Relaxed surfaces of TiNi2O4 (Fd-3m)

Miller indices refer to the conventional cell with roughly a = 8.3 Å. A slab's termination, or an adsorbate's site, needn't be the most stable one. Unless it was free, the lattice is the bulk crystal's, which may come from another functional.

A (110) slab (16 Ni, 32 O and 8 Ti atoms, net moment 32 μB), relaxed in r2SCAN+U:
56
Lattice="5.9056 0 0 0 8.3518 0 0 0 26.5652" pbc="T T F"
O 0.043 0.083 7.719
O 3.146 0.094 7.757
Ni 4.488 1.472 7.768
Ti 1.525 0.83 8.566
O 2.907 2.366 8.69
O 0.024 2.328 8.755
Ti 4.477 7.301 8.761
O 5.854 6.075 8.915
O 3.099 6.098 8.953
Ni 0.004 4.199 9.074
Ni 2.974 4.217 9.054
O 1.512 0.023 10.213
Ni 1.503 6.314 10.222
O 4.464 0.014 10.303
Ni 4.427 2.082 10.299
O 4.436 4.092 10.392
O 1.495 4.24 10.371
Ni 0.029 0.007 11.724
Ni 2.975 0.004 11.726
O 3.006 2.056 11.778
O 5.883 2.059 11.774
Ti 1.492 3.099 11.821
Ti 4.446 5.275 11.825
O 0.059 6.307 11.784
O 2.931 6.309 11.793
O 1.498 0.023 13.191
O 4.452 0 13.199
Ni 1.494 6.269 13.248
Ni 4.45 2.093 13.258
O 1.491 4.176 13.307
O 4.446 4.199 13.315
Ti 1.497 1.099 14.682
O 3.013 2.134 14.713
O 5.884 2.131 14.722
O 0.061 6.235 14.732
O 2.938 6.232 14.728
Ti 4.452 7.275 14.686
Ni 0.009 4.183 14.783
Ni 2.969 4.18 14.781
O 4.448 0.064 16.135
O 1.508 8.268 16.114
O 1.479 4.19 16.203
Ni 1.517 6.258 16.207
Ni 4.44 2.138 16.284
O 4.431 4.199 16.293
Ni 0.034 0.023 17.432
Ni 2.969 0.041 17.452
O 0.089 1.899 17.591
O 2.844 1.922 17.553
Ti 1.466 3.125 17.746
O 0.014 6.504 17.751
O 3.036 6.542 17.816
Ti 4.419 5.006 17.941
O 2.798 4.27 18.749
Ni 1.455 5.648 18.738
O 5.9 4.259 18.787

A (100) slab (12 Ni, 24 O and 6 Ti atoms, net moment 24 μB), relaxed in r2SCAN+U:
42
Lattice="5.9056 0 0 0 5.9056 0 0 0 27.2658" pbc="T T F"
O 1.417 1.35 7.25
O 1.417 4.555 7.25
Ni 0.676 2.953 7.524
Ti 1.431 0 8.362
O 5.751 0 9.436
O 5.831 2.953 9.358
O 3.016 0 9.451
Ni 4.368 1.493 9.526
Ni 4.368 4.412 9.526
O 2.978 2.953 9.553
Ti 1.456 2.953 10.498
Ni 2.924 0 11.529
Ni 5.883 0 11.521
O 1.448 1.446 11.555
O 4.419 1.448 11.554
O 1.448 4.46 11.555
O 4.419 4.457 11.554
Ti 4.402 2.953 12.613
O 0.005 0 13.604
O 2.891 0 13.602
Ni 1.446 1.476 13.633
Ni 1.446 4.429 13.633
O 0.005 2.953 13.662
O 2.891 2.953 13.663
Ti 4.402 0 14.653
O 1.448 1.507 15.711
O 4.419 1.505 15.712
Ni 2.924 2.953 15.737
Ni 5.883 2.953 15.745
O 1.448 4.398 15.711
O 4.419 4.401 15.712
Ti 1.456 0 16.768
O 2.978 0 17.713
Ni 4.368 1.46 17.74
Ni 4.368 4.446 17.74
O 3.016 2.953 17.814
O 5.751 2.953 17.83
O 5.831 0 17.908
Ti 1.431 2.953 18.904
Ni 0.676 0 19.742
O 1.417 1.603 20.015
O 1.417 4.303 20.015

A (210) slab (24 Ni, 48 O and 12 Ti atoms, net moment 48 μB), relaxed in r2SCAN+U with the first 34 atoms held:
84
Lattice="8.3518 0 0 -4.1759 9.3376 0 0 0 25.9563" pbc="T T F"
O 0.019 3.744 11.136
Ni 2.088 3.735 11.111
O 4.157 3.726 11.085
O -2.069 8.378 11.119
Ni 0 8.404 11.111
O 2.069 8.429 11.102
Ti 3.132 7.003 11.578
O 4.195 0.925 12.019
Ni 6.264 0.934 12.044
O -2.069 5.628 12.036
Ni 0 5.603 12.044
O -0.019 0.942 12.07
O 2.069 5.577 12.053
Ti 5.22 4.202 12.511
Ni 0 2.801 12.978
O 2.069 2.827 12.97
O 6.283 2.776 12.987
Ni -2.088 7.47 12.978
O -0.019 7.462 12.953
O 4.195 7.479 13.004
Ti 3.132 1.401 13.445
Ni 0 0 13.912
O 6.283 0.026 13.903
O 0.019 4.66 13.886
Ni 2.088 4.669 13.912
O 4.157 4.677 13.938
O -2.107 9.312 13.92
Ti 1.044 7.937 14.379
O -0.019 1.859 14.82
Ni 6.264 1.868 14.846
Ni 4.176 6.536 14.846
O -2.107 6.562 14.837
O 4.195 1.876 14.871
O 2.107 6.511 14.854
O 2.16 0.344 6.938
O 0.027 6.987 7.289
Ni 0.615 1.043 7.589
Ti -0.987 8.454 7.836
O 0.086 2.735 8.208
Ni 2.111 2.95 8.387
O 3.973 2.922 8.401
O 2.341 7.612 8.402
O -2.292 7.453 8.508
Ni 4.201 7.549 8.583
Ti 1.065 6.35 8.667
O 2.026 4.799 9.036
O -0.013 0.096 9.19
O 0.041 9.277 9.19
Ni 6.26 0.001 9.297
Ni 4.254 4.582 9.273
O 6.279 4.618 9.291
Ti -1.012 3.24 9.649
O 6.243 1.811 10.133
Ni 4.174 1.865 10.064
O 2.085 1.908 10.173
Ni -2.037 6.438 10.176
O 4.221 6.45 10.203
O 0.026 6.585 10.191
Ti 1.079 0.479 10.683
Ti -1.065 5.103 15.289
Ni -2.06 8.42 15.736
O 6.247 3.679 15.786
O 2.102 3.785 15.819
O 4.188 8.374 15.776
O -0.014 8.48 15.804
Ni 4.169 3.715 15.888
Ti 1.001 2.352 16.317
O 0.018 5.577 16.645
Ni 2.011 5.57 16.639
Ni 4.256 1.033 16.714
O 4.081 5.649 16.709
O 2.129 0.878 16.835
O 6.299 0.832 16.885
Ti 3.046 8.651 17.222
Ni 0.011 7.336 17.419
O -0.051 2.682 17.645
O 4.405 2.7 17.583
O 1.894 7.315 17.602
O -1.864 7.548 17.648
Ni 6.298 3.01 17.7
Ti 5.113 6.291 18.076
Ni -2.622 9.235 18.304
O 5.917 4.938 18.671
O 4.221 8.217 18.666

A (211) slab (24 Ni, 48 O and 12 Ti atoms, net moment 48 μB), relaxed in r2SCAN+U:
84
Lattice="5.9056 0 0 0 14.4657 0 0 0 24.96" pbc="T T F"
O 3.541 2.25 7.44
O 0.263 1.172 7.537
Ni 0.167 12.682 7.734
O 4.29 5.779 8.144
O 4.451 13.439 8.15
Ti 4.596 0.861 8.197
Ni 1.614 2.357 8.3
Ti 4.244 3.968 8.271
O 1.366 6.035 8.33
Ni 4.453 9.753 8.506
O 1.709 13.284 8.48
O 0.002 10.941 8.71
Ni 2.861 6.989 8.969
Ni 5.774 6.958 8.96
O 3.009 10.811 8.992
O 5.825 3.519 9.068
O 2.822 3.688 9.351
O 4.383 8.304 9.679
O 1.412 8.484 9.756
Ti 1.466 10.289 9.792
Ni 4.324 12.211 9.817
Ni 1.336 4.839 9.93
O 4.443 1.227 10.044
O 1.521 1.316 10.012
Ti 1.52 13.928 10.089
Ni 5.882 2.406 10.833
O 2.848 6.081 10.765
O 5.814 6.069 10.773
O 5.837 13.247 10.81
Ni 2.937 2.414 10.907
O 3.034 13.259 10.928
Ni 1.422 7.267 11.527
Ti 4.405 9.013 11.484
O 4.44 10.846 11.503
O 1.482 10.887 11.537
Ti 4.327 5.388 11.613
Ni 4.442 0.003 11.708
O 4.402 3.541 11.721
O 1.401 3.62 11.65
O 2.933 8.452 12.392
O 5.894 8.467 12.378
Ni 0.003 12.06 12.442
Ni 2.956 12.049 12.518
O 2.941 1.177 12.582
O 5.886 1.191 12.568
O 1.449 6.102 13.239
Ti 1.374 4.256 13.347
O 4.354 6.024 13.31
Ni 1.489 9.641 13.252
Ni 4.375 2.377 13.433
O 4.434 13.222 13.423
Ti 1.452 0.63 13.476
O 1.487 13.263 13.457
O 0.081 10.851 14.032
Ni 2.929 7.238 14.126
Ni 5.889 7.23 14.053
O 2.884 10.863 14.15
O 2.861 3.575 14.187
O 5.801 3.563 14.194
O 4.474 8.328 14.948
O 1.49 8.417 14.916
Ti 4.473 10.181 14.871
Ni 4.289 4.804 15.03
Ni 1.372 11.898 15.143
O 4.364 1.16 15.204
Ti 4.419 13.82 15.168
O 1.43 1.34 15.281
O 5.775 5.956 15.609
O 2.872 6.125 15.892
Ni 2.821 2.686 16
Ni 5.814 2.655 15.991
O 0.056 13.299 15.968
O 2.955 13.168 16.249
O 4.662 10.826 16.48
Ni 1.5 14.357 16.454
O 4.319 3.608 16.63
Ti 1.291 5.676 16.689
Ni 4.566 7.287 16.66
O 1.337 3.864 16.816
Ti 1.643 8.783 16.763
O 1.498 10.671 16.81
Ni 3.12 11.427 17.226
O 3.216 8.471 17.423
O 0.588 7.394 17.52

A (311) slab (20 Ni, 40 O and 10 Ti atoms, net moment 40 μB), relaxed in r2SCAN+U with the first 23 atoms held:
70
Lattice="5.9056 0 0 -2.9528 9.7933 0 0 0 26.6785" pbc="T T F"
Ti 4.429 0.445 11.442
O -1.476 8.442 11.728
O 0.027 3.553 11.774
O 2.926 3.553 11.774
O 1.476 8.425 11.763
Ni 1.476 4.897 12.386
O 1.476 1.368 13.01
O 4.429 1.352 13.045
O 0.027 6.24 12.999
O 2.926 6.24 12.999
Ti -1.476 9.348 13.331
Ni 0 2.671 13.645
Ni 2.953 2.671 13.645
Ni 1.476 7.568 13.645
Ti -1.476 5.787 13.96
O 1.476 3.99 14.246
O 4.429 3.974 14.281
O 0.027 8.895 14.292
O 2.926 8.895 14.292
Ni 4.429 0.445 14.904
O -0.027 1.789 15.517
O 2.98 1.789 15.517
O 1.476 6.71 15.528
Ni 4.429 4.194 7.712
O -0.04 5.39 7.9
O 2.993 5.39 7.9
O 4.429 0.571 7.954
O 1.476 0.601 8.108
Ti 1.476 8.638 8.42
Ni 0.026 1.696 8.634
Ni 2.927 1.696 8.634
Ni -1.476 6.671 8.65
Ti 1.476 4.947 8.873
O 4.429 3.054 9.194
O 1.476 3.151 9.165
O -0.065 7.978 9.213
O 3.018 7.978 9.213
Ni -1.476 9.37 9.819
O 0.022 0.934 10.507
O 2.931 0.934 10.507
O -1.476 5.792 10.48
O 1.476 5.805 10.497
Ti 4.429 3.989 10.846
Ni 1.476 2.225 11.133
Ni -0.004 7.131 11.137
Ni 2.957 7.131 11.137
O -1.476 6.701 15.543
Ti 1.476 4.903 15.843
Ni 4.429 3.077 16.187
Ni 0.002 8.034 16.172
Ni 2.951 8.034 16.172
Ti 1.476 1.38 16.522
O -0.04 4.426 16.747
O 2.993 4.426 16.747
O 1.476 9.315 16.746
O -1.476 9.335 16.809
Ni -1.476 5.749 17.429
O 1.476 2.378 18.047
O -0.022 7.072 18.005
O 2.975 7.072 18.005
O 4.429 2.273 18.165
Ti 4.429 0.328 18.484
Ni -0.001 3.603 18.603
Ni 2.954 3.603 18.603
Ni -1.476 8.598 18.677
Ti 1.476 6.735 18.93
O 4.429 4.697 19.113
O 1.476 4.973 19.185
O 0.111 9.426 19.352
O 2.842 9.426 19.352

A (210) slab (24 Ni, 48 O and 12 Ti atoms, net moment 48 μB), relaxed in r2SCAN+U with the first 36 atoms held:
84
Lattice="8.3518 0 0 -4.1759 9.3376 0 0 0 27.8238" pbc="T T F"
Ti 3.132 7.003 11.578
O 4.195 0.925 12.019
Ni 6.264 0.934 12.044
O -2.069 5.628 12.036
Ni 0 5.603 12.044
O -0.019 0.942 12.07
O 2.069 5.577 12.053
Ti 5.22 4.202 12.511
Ni 0 2.801 12.978
O 2.069 2.827 12.97
O 6.283 2.776 12.987
Ni -2.088 7.47 12.978
O -0.019 7.462 12.953
O 4.195 7.479 13.004
Ti 3.132 1.401 13.445
Ni 0 0 13.912
O 6.283 0.026 13.903
O 0.019 4.66 13.886
Ni 2.088 4.669 13.912
O 4.157 4.677 13.938
O -2.107 9.312 13.92
Ti 1.044 7.937 14.379
O -0.019 1.859 14.82
Ni 6.264 1.868 14.846
Ni 4.176 6.536 14.846
O -2.107 6.562 14.837
O 4.195 1.876 14.871
O 2.107 6.511 14.854
Ti -1.044 5.136 15.313
Ni 4.176 3.735 15.779
O 6.245 3.709 15.788
O 2.107 3.761 15.771
Ni -2.088 8.404 15.779
O -0.019 8.412 15.805
O 4.195 8.395 15.754
Ti 1.044 2.334 16.246
O 0.358 5.559 7.329
Ni 1.066 3.896 7.838
O 1.671 7.956 8.213
O -0.275 2.772 8.309
Ti 1.063 6.382 8.704
O 2.216 4.812 9.141
O 0.133 0.098 9.336
O 6.061 4.691 9.282
Ni 2.429 9.278 9.266
Ni 4.148 4.813 9.386
Ti -1.198 3.275 9.7
O 6.079 1.753 10.101
O 2.26 1.94 10.106
Ni -2.128 6.504 10.21
O 4.212 6.549 10.225
O -0.117 6.603 10.183
Ni 4.138 1.918 10.329
Ti 1.147 0.532 10.636
Ni 2.03 3.755 11.008
O -0.01 3.748 11.102
O 4.125 3.742 11.082
O -1.979 8.349 11.074
O 2.03 8.437 11.078
Ni 0.019 8.344 11.167
Ni 4.159 0.984 16.637
O 2.12 0.901 16.742
O 0.052 5.581 16.725
O 4.174 5.57 16.682
O 6.178 0.958 16.752
Ni 2.187 5.57 16.877
Ti 3.067 8.831 17.192
Ni 0.071 7.399 17.471
O 4.24 2.701 17.598
Ni 6.196 2.903 17.645
O 1.956 7.484 17.63
O -0.105 2.75 17.663
O -1.851 7.578 17.699
Ti 5.346 6.017 18.181
Ni 0.039 4.581 18.467
Ni -2.315 9.255 18.541
O 8.247 0.076 18.595
O 1.916 4.532 18.612
O -1.85 4.575 18.645
Ti 3.109 3.133 19.144
Ni 0.214 1.797 19.294
O 4.477 6.649 19.408
O 2.028 1.555 19.579
O 4.133 3.478 20.366
